Relaxed structures: Sc2TeS

One point defect at a time was put into Sc2TeS: S vacancy; Sc vacancy; O interstitial. The perfect cell has 32 atoms. Its lattice was held, and the atoms relaxed.

Sc2TeS (P63/mmc), relaxed in r2SCAN+rVV10:
{"group": "P6_3/mmc", "cell": {"a": 3.835, "c": 13.062}, "sites": [["S", "2a", 0, 0, 0], ["Sc", "4f", "1/3", "2/3", 0.6013], ["Te", "2c", "1/3", "2/3", 0.25]]}

A neutral S vacancy in Sc2TeS (P63/mmc), 32-atom cell, relaxed in r2SCAN:
{"group": "P-3m1", "cell": {"a": 7.704, "c": 13.097}, "sites": [["S", "1b", 0, 0, 0.5], ["S", "3e", 0, 0.5, 0], ["S", "3f", 0, 0.5, 0.5], ["Sc", "2d", "1/3", "2/3", 0.1006], ["Sc", "2d", "1/3", "2/3", 0.3992], ["Sc", "6i", 0.1657, 0.3314, 0.6015], ["Sc", "6i", 0.1687, 0.3374, 0.8983], ["Te", "2d", "1/3", "2/3", 0.7522], ["Te", "6i", 0.1663, 0.3325, 0.2494]]}

A neutral S vacancy in Sc2TeS (P63/mmc), 32-atom cell, relaxed in PBEsol:
{"group": "P-3m1", "cell": {"a": 7.575, "c": 13.008}, "sites": [["S", "1b", 0, 0, 0.5], ["S", "3e", 0, 0.5, 0], ["S", "3f", 0, 0.5, 0.5], ["Sc", "2d", "1/3", "2/3", 0.1006], ["Sc", "2d", "1/3", "2/3", 0.3991], ["Sc", "6i", 0.1659, 0.3318, 0.6015], ["Sc", "6i", 0.1689, 0.3377, 0.8981], ["Te", "2d", "1/3", "2/3", 0.7522], ["Te", "6i", 0.1663, 0.3325, 0.2494]]}

A neutral S vacancy in Sc2TeS (P63/mmc), 32-atom cell, relaxed in r2SCAN+rVV10:
{"group": "P-3m1", "cell": {"a": 7.671, "c": 13.062}, "sites": [["S", "1b", 0, 0, 0.5], ["S", "3e", 0, 0.5, 0], ["S", "3f", 0, 0.5, 0.5], ["Sc", "2d", "1/3", "2/3", 0.1008], ["Sc", "2d", "1/3", "2/3", 0.399], ["Sc", "6i", 0.1658, 0.3317, 0.6017], ["Sc", "6i", 0.1682, 0.3364, 0.8984], ["Te", "2d", "1/3", "2/3", 0.7525], ["Te", "6i", 0.1663, 0.3325, 0.2495]]}

A neutral Sc vacancy in Sc2TeS (P63/mmc), 32-atom cell, relaxed in r2SCAN:
{"group": "P3m1", "cell": {"a": 7.704, "c": 13.097}, "sites": [["S", "1b", "1/3", "2/3", 0.0033], ["S", "1b", "1/3", "2/3", 0.5027], ["S", "3d", 0.3343, 0.1672, 0.9979], ["S", "3d", 0.3379, 0.169, 0.5007], ["Sc", "1a", 0, 0, 0.8943], ["Sc", "1c", "2/3", "1/3", 0.1004], ["Sc", "1c", "2/3", "1/3", 0.395], ["Sc", "3d", 0.0013, 0.5006, 0.6038], ["Sc", "3d", 0.0085, 0.5043, 0.8956], ["Sc", "3d", 0.1645, 0.329, 0.1015], ["Sc", "3d", 0.1674, 0.3348, 0.4008], ["Te", "1a", 0, 0, 0.2514], ["Te", "1c", "2/3", "1/3", 0.7512], ["Te", "3d", 0.0011, 0.5006, 0.2499], ["Te", "3d", 0.1644, 0.3288, 0.75]]}

A neutral Sc vacancy in Sc2TeS (P63/mmc), 32-atom cell, relaxed in PBEsol:
{"group": "P3m1", "cell": {"a": 7.575, "c": 13.008}, "sites": [["S", "1b", "1/3", "2/3", 0.0028], ["S", "1b", "1/3", "2/3", 0.5024], ["S", "3d", 0.3334, 0.1667, 0.5022], ["S", "3d", 0.3343, 0.1672, 0.9978], ["Sc", "1a", 0, 0, 0.8949], ["Sc", "1c", "2/3", "1/3", 0.1003], ["Sc", "1c", "2/3", "1/3", 0.3972], ["Sc", "3d", 0, 0.5, 0.6031], ["Sc", "3d", 0.0083, 0.5041, 0.8956], ["Sc", "3d", 0.1648, 0.3297, 0.1014], ["Sc", "3d", 0.167, 0.334, 0.4005], ["Te", "1a", 0, 0, 0.2511], ["Te", "1c", "2/3", "1/3", 0.7512], ["Te", "3d", 0.0004, 0.5002, 0.2501], ["Te", "3d", 0.1636, 0.3272, 0.749]]}

A neutral Sc vacancy in Sc2TeS (P63/mmc), 32-atom cell, relaxed in r2SCAN+rVV10:
{"group": "P3m1", "cell": {"a": 7.671, "c": 13.062}, "sites": [["S", "1b", "1/3", "2/3", 0.0031], ["S", "1b", "1/3", "2/3", 0.5026], ["S", "3d", 0.3344, 0.1672, 0.9979], ["S", "3d", 0.3365, 0.1682, 0.5012], ["Sc", "1a", 0, 0, 0.8944], ["Sc", "1c", "2/3", "1/3", 0.1006], ["Sc", "1c", "2/3", "1/3", 0.3955], ["Sc", "3d", 0.0011, 0.5005, 0.6039], ["Sc", "3d", 0.0085, 0.5042, 0.8954], ["Sc", "3d", 0.1646, 0.3291, 0.1016], ["Sc", "3d", 0.1672, 0.3344, 0.4006], ["Te", "1a", 0, 0, 0.2513], ["Te", "1c", "2/3", "1/3", 0.7512], ["Te", "3d", 0.0009, 0.5005, 0.25], ["Te", "3d", 0.164, 0.328, 0.7495]]}

A neutral O interstitial in Sc2TeS (P63/mmc), 32-atom cell, relaxed in r2SCAN:
{"group": "P3m1", "cell": {"a": 7.704, "c": 13.097}, "sites": [["O", "1c", "2/3", "1/3", 0.4469], ["S", "1a", 0, 0, 0.4961], ["S", "1a", 0, 0, 0.9998], ["S", "3d", 0.0015, 0.5007, 0.0043], ["S", "3d", 0.0336, 0.5168, 0.5138], ["Sc", "1b", "1/3", "2/3", 0.1061], ["Sc", "1b", "1/3", "2/3", 0.3975], ["Sc", "1c", "2/3", "1/3", 0.6018], ["Sc", "1c", "2/3", "1/3", 0.9067], ["Sc", "3d", 0.1584, 0.3169, 0.6121], ["Sc", "3d", 0.1681, 0.3362, 0.9031], ["Sc", "3d", 0.3261, 0.1631, 0.1018], ["Sc", "3d", 0.3656, 0.1828, 0.4043], ["Te", "1b", "1/3", "2/3", 0.7559], ["Te", "1c", "2/3", "1/3", 0.2341], ["Te", "3d", 0.1651, 0.3303, 0.2559], ["Te", "3d", 0.3372, 0.1686, 0.7568]]}

A neutral O interstitial in Sc2TeS (P63/mmc), 32-atom cell, relaxed in PBEsol:
{"group": "P3m1", "cell": {"a": 7.575, "c": 13.008}, "sites": [["O", "1c", "2/3", "1/3", 0.4462], ["S", "1a", 0, 0, 0.4954], ["S", "1a", 0, 0, 0.9991], ["S", "3d", 0.0015, 0.5007, 0.0045], ["S", "3d", 0.0315, 0.5157, 0.5144], ["Sc", "1b", "1/3", "2/3", 0.1062], ["Sc", "1b", "1/3", "2/3", 0.3984], ["Sc", "1c", "2/3", "1/3", 0.6019], ["Sc", "1c", "2/3", "1/3", 0.9071], ["Sc", "3d", 0.1582, 0.3164, 0.6119], ["Sc", "3d", 0.1685, 0.337, 0.9028], ["Sc", "3d", 0.3259, 0.163, 0.1019], ["Sc", "3d", 0.3619, 0.181, 0.4041], ["Te", "1b", "1/3", "2/3", 0.755], ["Te", "1c", "2/3", "1/3", 0.2354], ["Te", "3d", 0.1651, 0.3302, 0.2555], ["Te", "3d", 0.3377, 0.1689, 0.7571]]}

A neutral O interstitial in Sc2TeS (P63/mmc), 32-atom cell, relaxed in r2SCAN+rVV10:
{"group": "P3m1", "cell": {"a": 7.671, "c": 13.062}, "sites": [["O", "1c", "2/3", "1/3", 0.4467], ["S", "1a", 0, 0, 0.4959], ["S", "1a", 0, 0, 0.9996], ["S", "3d", 0.0015, 0.5007, 0.0044], ["S", "3d", 0.0332, 0.5166, 0.5139], ["Sc", "1b", "1/3", "2/3", 0.1063], ["Sc", "1b", "1/3", "2/3", 0.3975], ["Sc", "1c", "2/3", "1/3", 0.6019], ["Sc", "1c", "2/3", "1/3", 0.9067], ["Sc", "3d", 0.1583, 0.3167, 0.6122], ["Sc", "3d", 0.1682, 0.3364, 0.9029], ["Sc", "3d", 0.3259, 0.163, 0.1019], ["Sc", "3d", 0.3646, 0.1823, 0.4042], ["Te", "1b", "1/3", "2/3", 0.7556], ["Te", "1c", "2/3", "1/3", 0.2344], ["Te", "3d", 0.1651, 0.3302, 0.2558], ["Te", "3d", 0.3374, 0.1687, 0.7569]]}
